Relaxed structures: P63mc AlN(0001)B on 4H SiC(0001)A

4 cells of AlN(0001)B on 4 of SiC(0001)A, with [2-1-10] along [11-20]; the film is strained by −0.9% and −0.9% in the plane and +0.5% along its normal. The learned potential PET-MAD placed the film on the substrate, for up to three pairs of terminations. DFT then relaxed up to 6 Å on each side of the interface, with the rest of the substrate held and the rest of the film rigid, and the same atoms of each slab alone.

The interface (36 Al, 40 C, 36 N and 40 Si atoms), relaxed in r2SCAN+rVV10:
152
Lattice="6.1479 0 0 -3.074 5.3243 0 0 0 60.48" pbc="T T F"
Si 3.072 1.773 7.115
C 1.629 0.942 8.043
C 4.512 0.941 8.041
C 3.071 3.441 8.038
C -0.004 3.549 8.177
Si 3.071 5.324 8.387
Si -1.455 2.71 8.735
Si 1.448 2.712 8.734
Si -0.003 5.225 8.736
C 3.073 5.324 10.442
C 3.073 0.009 10.614
C 1.545 2.656 10.613
C 4.6 2.656 10.613
Si -0.001 1.761 11.18
Si 3.073 1.773 11.213
Si -1.55 4.443 11.18
Si 1.548 4.443 11.18
C 0 1.775 13.082
C 3.074 1.775 13.082
C -1.537 4.437 13.082
C 1.537 4.437 13.082
Si 0 0 13.706
Si 3.074 0 13.706
Si -1.537 2.662 13.706
Si 1.537 2.662 13.706
C 0 0 15.591
C 3.074 0 15.591
C -1.537 2.662 15.591
C 1.537 2.662 15.591
Si 1.537 0.887 16.222
Si 4.611 0.887 16.222
Si 0 3.549 16.222
Si 3.074 3.549 16.222
C 1.537 0.887 18.114
C 4.611 0.887 18.114
C 0 3.549 18.114
C 3.074 3.549 18.114
Si 0 0 18.737
Si 3.074 0 18.737
Si -1.537 2.662 18.737
Si 1.537 2.662 18.737
C 0 0 20.623
C 3.074 0 20.623
C -1.537 2.662 20.623
C 1.537 2.662 20.623
Si 0 1.775 21.253
Si 3.074 1.775 21.253
Si -1.537 4.437 21.253
Si 1.537 4.437 21.253
C 0 1.775 23.145
C 3.074 1.775 23.145
C -1.537 4.437 23.145
C 1.537 4.437 23.145
Si 0 0 23.768
Si 3.074 0 23.768
Si -1.537 2.662 23.768
Si 1.537 2.662 23.768
C 0 0 25.654
C 3.074 0 25.654
C -1.537 2.662 25.654
C 1.537 2.662 25.654
Si 1.537 0.887 26.278
Si 4.611 0.887 26.286
Si 0 3.55 26.286
Si 3.074 3.55 26.286
C 1.537 0.888 28.154
C 4.611 0.887 28.185
C 0 3.55 28.185
C 3.074 3.55 28.185
Si 0.009 0.005 28.805
Si 3.066 0.005 28.805
Si -1.537 2.663 28.796
Si 1.537 2.653 28.805
C 0.048 0.028 30.68
C 3.027 0.028 30.68
C 1.537 2.608 30.68
C -1.537 2.663 30.71
Si 0.022 1.763 31.26
Si 3.053 1.763 31.261
Al 1.537 4.438 31.293
Si -1.537 4.462 31.261
N 0.004 1.774 33.085
N 3.071 1.774 33.085
N -1.536 4.442 33.085
N 1.538 4.438 33.198
Al -1.536 2.663 33.697
Al 1.537 2.67 33.722
Al 0.006 5.322 33.722
Al 3.069 5.322 33.722
N 0.009 0.006 35.607
N 3.067 0.006 35.607
N -1.536 2.663 35.585
N 1.538 2.654 35.607
Al 0.001 1.776 36.224
Al 3.074 1.776 36.224
Al -1.536 4.439 36.224
Al 1.538 4.438 36.21
N 0.001 1.776 38.107
N 3.075 1.776 38.107
N -1.536 4.438 38.107
N 1.538 4.438 38.107
Al 0 0.001 38.711
Al 3.074 0.001 38.711
Al -1.537 2.663 38.711
Al 1.537 2.663 38.711
N 0 0.002 40.607
N 3.074 0.002 40.607
N -1.537 2.664 40.607
N 1.537 2.664 40.607
Al 0 1.777 41.21
Al 3.074 1.777 41.21
Al -1.537 4.439 41.21
Al 1.537 4.439 41.21
N 0.001 1.776 43.104
N 3.075 1.776 43.104
N -1.536 4.438 43.104
N 1.538 4.438 43.104
Al 0 0.001 43.709
Al 3.074 0.001 43.709
Al -1.537 2.663 43.709
Al 1.537 2.663 43.709
N 0 0.002 45.604
N 3.074 0.002 45.604
N -1.537 2.664 45.604
N 1.537 2.664 45.604
Al 0 1.777 46.207
Al 3.074 1.777 46.207
Al -1.537 4.439 46.207
Al 1.537 4.439 46.207
N 0.001 1.776 48.102
N 3.075 1.776 48.102
N -1.536 4.438 48.102
N 1.538 4.438 48.102
Al 0 0.001 48.706
Al 3.074 0.001 48.706
Al -1.537 2.663 48.706
Al 1.537 2.663 48.706
N 0.001 0.001 50.612
N 3.073 0.001 50.613
N -1.537 2.663 50.569
N 1.537 2.661 50.612
Al 1.537 4.438 51.122
Al -0.036 1.796 51.241
Al 3.111 1.797 51.243
Al -1.538 4.395 51.243
N 0.021 1.765 53.097
N 3.046 1.762 53.099
N 1.535 4.439 53.132
N -1.541 4.473 53.098
Al 0.026 0.023 53.375
Al 3.041 0.02 53.372
Al 1.534 2.629 53.373

The strained slab of P63mc AlN(0001)B alone (36 Al and 36 N atoms), relaxed in r2SCAN+rVV10:
72
Lattice="6.1479 0 0 -3.074 5.3243 0 0 0 34.56" pbc="T T F"
Al 4.613 0.891 6.675
N -0.101 1.72 7.54
N 3.179 1.719 7.54
N 1.539 4.56 7.54
N -1.535 4.441 7.732
Al 1.539 2.666 7.945
Al -1.535 2.766 8.295
Al -2.986 5.279 8.295
Al -0.084 5.278 8.295
N 1.538 2.666 9.964
N -0.005 0.008 10.158
N 3.083 0.008 10.158
N -1.535 2.658 10.158
Al 0.016 1.787 10.707
Al 3.061 1.787 10.707
Al -1.536 4.441 10.732
Al 1.539 4.425 10.707
N 0.002 1.779 12.607
N 3.076 1.779 12.607
N -1.535 4.441 12.607
N 1.539 4.441 12.607
Al 0.001 0.004 13.211
Al 3.075 0.004 13.211
Al -1.536 2.667 13.211
Al 1.538 2.667 13.211
N 0.001 0.005 15.106
N 3.075 0.005 15.106
N -1.536 2.667 15.106
N 1.538 2.667 15.106
Al 0.001 1.78 15.71
Al 3.075 1.78 15.71
Al -1.536 4.442 15.71
Al 1.538 4.442 15.71
N 0.002 1.779 17.604
N 3.076 1.779 17.604
N -1.535 4.441 17.604
N 1.539 4.441 17.604
Al 0.001 0.004 18.208
Al 3.075 0.004 18.208
Al -1.536 2.667 18.208
Al 1.538 2.667 18.208
N 0.001 0.005 20.103
N 3.075 0.005 20.103
N -1.536 2.667 20.103
N 1.538 2.667 20.103
Al 0.001 1.78 20.707
Al 3.075 1.78 20.707
Al -1.536 4.442 20.707
Al 1.538 4.442 20.707
N 0.002 1.779 22.601
N 3.076 1.779 22.601
N -1.535 4.441 22.601
N 1.539 4.441 22.601
Al 0.001 0.004 23.206
Al 3.075 0.004 23.206
Al -1.536 2.667 23.206
Al 1.538 2.667 23.206
N 0.002 0.004 25.112
N 3.074 0.004 25.113
N -1.536 2.666 25.069
N 1.538 2.664 25.112
Al 1.538 4.441 25.622
Al -0.034 1.799 25.74
Al 3.113 1.8 25.742
Al -1.536 4.398 25.743
N 0.022 1.768 27.597
N 3.047 1.765 27.599
N 1.536 4.442 27.632
N -1.54 4.476 27.598
Al 0.027 0.026 27.875
Al 3.042 0.023 27.872
Al 1.535 2.632 27.873

The interface (36 Al, 40 C, 36 N and 40 Si atoms), relaxed in r2SCAN+rVV10:
152
Lattice="6.1479 0 0 -3.074 5.3243 0 0 0 60.48" pbc="T T F"
C 1.532 0.915 6.786
C 0.015 3.538 6.797
C 3.045 3.537 6.792
Si 1.531 2.664 7.217
Si -1.545 2.845 7.292
Si -2.903 5.225 7.301
Si -0.171 5.233 7.294
C 3.09 0.01 9.201
C 6.129 0.01 9.203
C 4.609 2.639 9.202
C 1.536 2.662 9.208
Si 0.011 1.781 9.809
Si 3.061 1.78 9.809
Si -1.537 4.435 9.811
Si 1.536 4.423 9.808
C 0 1.775 11.705
C 3.074 1.775 11.705
C -1.537 4.437 11.705
C 1.537 4.437 11.705
Si 0 0 12.328
Si 3.074 0 12.328
Si -1.537 2.662 12.328
Si 1.537 2.662 12.328
C 0 0 14.213
C 3.074 0 14.213
C -1.537 2.662 14.213
C 1.537 2.662 14.213
Si 1.537 0.887 14.844
Si 4.611 0.887 14.844
Si 0 3.549 14.844
Si 3.074 3.549 14.844
C 1.537 0.887 16.736
C 4.611 0.887 16.736
C 0 3.549 16.736
C 3.074 3.549 16.736
Si 0 0 17.359
Si 3.074 0 17.359
Si -1.537 2.662 17.359
Si 1.537 2.662 17.359
C 0 0 19.245
C 3.074 0 19.245
C -1.537 2.662 19.245
C 1.537 2.662 19.245
Si 0 1.775 19.876
Si 3.074 1.775 19.876
Si -1.537 4.437 19.876
Si 1.537 4.437 19.876
C 0 1.775 21.767
C 3.074 1.775 21.767
C -1.537 4.437 21.767
C 1.537 4.437 21.767
Si 0 0 22.391
Si 3.074 0 22.391
Si -1.537 2.662 22.391
Si 1.537 2.662 22.391
C 0 0 24.276
C 3.074 0 24.276
C -1.537 2.662 24.276
C 1.537 2.662 24.276
Si 1.537 0.887 24.907
Si 4.611 0.887 24.907
Si 0 3.549 24.907
Si 3.074 3.549 24.907
C 1.538 0.887 26.811
C 4.611 0.888 26.81
C 3.074 3.55 26.796
C 0 3.55 26.81
Si 3.074 0 27.425
Si 1.542 2.665 27.421
Si 4.606 2.665 27.421
Si 3.074 5.319 27.421
C 3.074 0.001 29.337
C 1.544 2.667 29.312
C 4.605 2.667 29.312
C 3.074 5.317 29.312
Si 3.074 1.781 29.931
Si -1.541 4.435 29.931
Si 1.542 4.435 29.931
Si 0 1.776 29.951
N 3.075 1.772 31.731
N -1.533 4.439 31.731
N 1.535 4.439 31.731
C 0.001 1.776 31.75
Al 1.531 0.892 32.391
Al 4.619 0.892 32.391
Al 0.001 3.542 32.391
Al 3.075 3.55 32.375
N 1.553 0.879 34.287
N 4.596 0.879 34.287
N 0.001 3.569 34.287
N 3.075 3.551 34.261
Al 0.001 1.776 34.855
Al 3.075 1.773 34.894
Al -1.533 4.44 34.894
Al 1.535 4.44 34.894
N 0.001 1.776 36.767
N 3.075 1.779 36.783
N -1.538 4.437 36.783
N 1.54 4.437 36.783
Al 1.538 0.889 37.383
Al 4.612 0.889 37.383
Al 0.001 3.551 37.383
Al 3.075 3.551 37.383
N 1.537 0.889 39.278
N 4.611 0.889 39.278
N 0 3.551 39.278
N 3.074 3.551 39.278
Al 0 1.776 39.881
Al 3.074 1.776 39.881
Al -1.537 4.439 39.881
Al 1.537 4.439 39.881
N 0.001 1.776 41.776
N 3.075 1.776 41.776
N -1.536 4.439 41.776
N 1.538 4.439 41.776
Al 1.538 0.889 42.38
Al 4.612 0.889 42.38
Al 0.001 3.551 42.38
Al 3.075 3.551 42.38
N 1.537 0.889 44.275
N 4.611 0.889 44.275
N 0 3.551 44.275
N 3.074 3.551 44.275
Al 0 1.776 44.878
Al 3.074 1.776 44.878
Al -1.537 4.439 44.878
Al 1.537 4.439 44.878
N 0.001 1.776 46.773
N 3.075 1.776 46.773
N -1.536 4.439 46.773
N 1.538 4.439 46.773
Al 1.538 0.889 47.377
Al 4.612 0.889 47.377
Al 0.001 3.551 47.377
Al 3.075 3.551 47.377
N 1.539 0.933 49.256
N 0.04 3.529 49.257
N 3.039 3.53 49.256
N 4.613 0.888 49.476
Al -1.534 4.439 49.659
Al 0.046 1.803 49.938
Al 3.032 1.803 49.938
Al 1.539 4.387 49.939
N -1.533 4.437 51.42
N 0.045 1.799 51.985
N 3.035 1.8 51.988
N 1.54 4.389 51.987
Al 4.614 0.889 52.061
Al 1.539 0.677 52.473
Al -0.18 3.655 52.475
Al 3.259 3.656 52.477
N -1.533 4.436 53.706

The strained slab of P63mc AlN(0001)B alone (36 Al and 36 N atoms), relaxed in r2SCAN+rVV10:
72
Lattice="6.1479 0 0 -3.074 5.3243 0 0 0 35.84" pbc="T T F"
N 3.075 1.799 7.042
N -1.556 4.428 7.042
N 1.556 4.428 7.042
Al 3.074 3.551 7.493
Al 1.719 0.785 7.557
Al 4.43 0.784 7.557
Al 0 3.761 7.557
N 1.518 0.901 9.438
N 4.631 0.901 9.438
N 0.001 3.53 9.438
N 3.075 3.552 9.471
Al 0.001 1.777 10.041
Al 3.075 1.802 10.005
Al -1.558 4.427 10.005
Al 1.559 4.427 10.005
N 0.001 1.778 11.932
N 3.075 1.774 11.921
N -1.532 4.443 11.921
N 1.534 4.443 11.921
Al 1.538 0.891 12.507
Al 4.612 0.891 12.507
Al 0.001 3.553 12.507
Al 3.075 3.553 12.507
N 1.537 0.891 14.402
N 4.611 0.891 14.402
N 0 3.553 14.402
N 3.074 3.553 14.402
Al 0.001 1.779 15.006
Al 3.075 1.779 15.006
Al -1.536 4.441 15.006
Al 1.537 4.441 15.006
N 0.002 1.779 16.9
N 3.076 1.779 16.9
N -1.535 4.441 16.9
N 1.539 4.441 16.9
Al 1.538 0.891 17.505
Al 4.612 0.891 17.505
Al 0.001 3.553 17.505
Al 3.075 3.553 17.505
N 1.537 0.891 19.4
N 4.611 0.891 19.4
N 0 3.553 19.4
N 3.074 3.553 19.4
Al 0.001 1.779 20.003
Al 3.075 1.779 20.003
Al -1.536 4.441 20.003
Al 1.537 4.441 20.003
N 0.002 1.779 21.898
N 3.076 1.779 21.898
N -1.535 4.441 21.898
N 1.539 4.441 21.898
Al 1.538 0.891 22.502
Al 4.612 0.891 22.502
Al 0.001 3.553 22.502
Al 3.075 3.553 22.502
N 1.539 0.935 24.381
N 0.04 3.531 24.381
N 3.039 3.532 24.381
N 4.614 0.89 24.6
Al -1.534 4.441 24.784
Al 0.046 1.805 25.062
Al 3.033 1.805 25.063
Al 1.54 4.389 25.063
N -1.532 4.44 26.544
N 0.045 1.802 27.109
N 3.036 1.802 27.112
N 1.54 4.392 27.111
Al 4.614 0.891 27.186
Al 1.54 0.679 27.598
Al -0.179 3.657 27.599
Al 3.26 3.658 27.601
N -1.533 4.438 28.83

The interface (36 Al, 40 C, 36 N and 40 Si atoms), relaxed in r2SCAN+rVV10:
152
Lattice="6.1479 0 0 -3.074 5.3243 0 0 0 60.48" pbc="T T F"
C 0.018 0.01 6.789
C 3.049 0.013 6.794
C 1.536 2.64 6.797
Si 1.532 0.888 7.226
Si 4.608 0.702 7.298
Si 0.149 3.639 7.295
Si 2.921 3.638 7.294
C 1.536 0.887 9.213
C 4.61 0.903 9.207
C -0.016 3.542 9.207
C 3.088 3.54 9.206
Si 0.014 0.008 9.791
Si 3.058 0.009 9.792
Si 1.536 2.645 9.792
Si 4.611 2.661 9.801
C 0 0 11.691
C 3.074 0 11.691
C -1.537 2.662 11.691
C 1.537 2.662 11.691
Si 0 1.775 12.322
Si 3.074 1.775 12.322
Si -1.537 4.437 12.322
Si 1.537 4.437 12.322
C 0 1.775 14.214
C 3.074 1.775 14.214
C -1.537 4.437 14.214
C 1.537 4.437 14.214
Si 0 0 14.837
Si 3.074 0 14.837
Si -1.537 2.662 14.837
Si 1.537 2.662 14.837
C 0 0 16.722
C 3.074 0 16.722
C -1.537 2.662 16.722
C 1.537 2.662 16.722
Si 1.537 0.887 17.353
Si 4.611 0.887 17.353
Si 0 3.549 17.353
Si 3.074 3.549 17.353
C 1.537 0.887 19.245
C 4.611 0.887 19.245
C 0 3.549 19.245
C 3.074 3.549 19.245
Si 0 0 19.868
Si 3.074 0 19.868
Si -1.537 2.662 19.868
Si 1.537 2.662 19.868
C 0 0 21.754
C 3.074 0 21.754
C -1.537 2.662 21.754
C 1.537 2.662 21.754
Si 0 1.775 22.384
Si 3.074 1.775 22.384
Si -1.537 4.437 22.384
Si 1.537 4.437 22.384
C 0 1.775 24.276
C 3.074 1.775 24.276
C -1.537 4.437 24.276
C 1.537 4.437 24.276
Si 0 0 24.899
Si 3.074 0 24.899
Si -1.537 2.662 24.899
Si 1.537 2.662 24.899
C -0.001 0.001 26.794
C 3.075 0.001 26.793
C -1.537 2.661 26.794
C 1.537 2.663 26.797
Si 1.537 0.885 27.417
Si 4.611 0.888 27.417
Si -0.002 3.551 27.417
Si 3.076 3.551 27.417
C 1.537 0.882 29.312
C 4.611 0.888 29.333
C -0.006 3.554 29.312
C 3.08 3.554 29.312
Si -1.537 2.668 29.926
Si -3.07 5.323 29.926
Si -0.004 5.323 29.926
Si 1.537 2.663 29.951
N 3.077 0.003 31.726
N 6.145 0.003 31.726
C 1.537 2.663 31.749
N 4.611 2.66 31.726
Al 0.007 1.78 32.388
Al 3.067 1.78 32.388
Al -1.537 4.438 32.371
Al 1.537 4.431 32.388
N -0.016 1.767 34.284
N 3.09 1.767 34.284
N -1.537 4.439 34.257
N 1.537 4.457 34.284
Al 3.077 0.003 34.891
Al 6.145 0.003 34.891
Al 1.537 2.664 34.851
Al 4.611 2.661 34.891
N 0.002 0.001 36.78
N 3.072 0.001 36.78
N -1.537 2.667 36.78
N 1.537 2.664 36.763
Al 0 1.777 37.38
Al 3.074 1.777 37.38
Al -1.537 4.439 37.38
Al 1.537 4.439 37.38
N -0.001 1.777 39.275
N 3.073 1.777 39.275
N -1.538 4.439 39.275
N 1.536 4.439 39.275
Al -0.001 0.002 39.878
Al 3.074 0.002 39.878
Al -1.538 2.664 39.878
Al 1.536 2.664 39.878
N 0.001 0.002 41.773
N 3.075 0.002 41.773
N -1.536 2.664 41.773
N 1.537 2.664 41.773
Al 0 1.777 42.377
Al 3.074 1.777 42.377
Al -1.537 4.439 42.377
Al 1.537 4.439 42.377
N -0.001 1.777 44.272
N 3.073 1.777 44.272
N -1.538 4.439 44.272
N 1.536 4.439 44.272
Al -0.001 0.002 44.875
Al 3.074 0.002 44.875
Al -1.538 2.664 44.875
Al 1.536 2.664 44.875
N 0.001 0.002 46.77
N 3.075 0.002 46.77
N -1.536 2.664 46.77
N 1.537 2.664 46.77
Al 0 1.777 47.374
Al 3.074 1.777 47.374
Al -1.537 4.439 47.374
Al 1.537 4.439 47.374
N 3.075 1.821 49.253
N -1.573 4.418 49.253
N 1.576 4.417 49.253
N 0.001 1.776 49.472
Al 3.076 0.003 49.656
Al 1.582 2.691 49.935
Al 4.569 2.691 49.935
Al 3.076 5.275 49.935
N 3.077 0.001 51.416
N 1.581 2.687 51.982
N 4.572 2.688 51.984
N 3.076 5.277 51.983
Al 0.002 1.776 52.058
Al 3.076 1.565 52.47
Al -1.353 4.544 52.473
Al 1.357 4.543 52.471
N 0.003 5.324 53.703
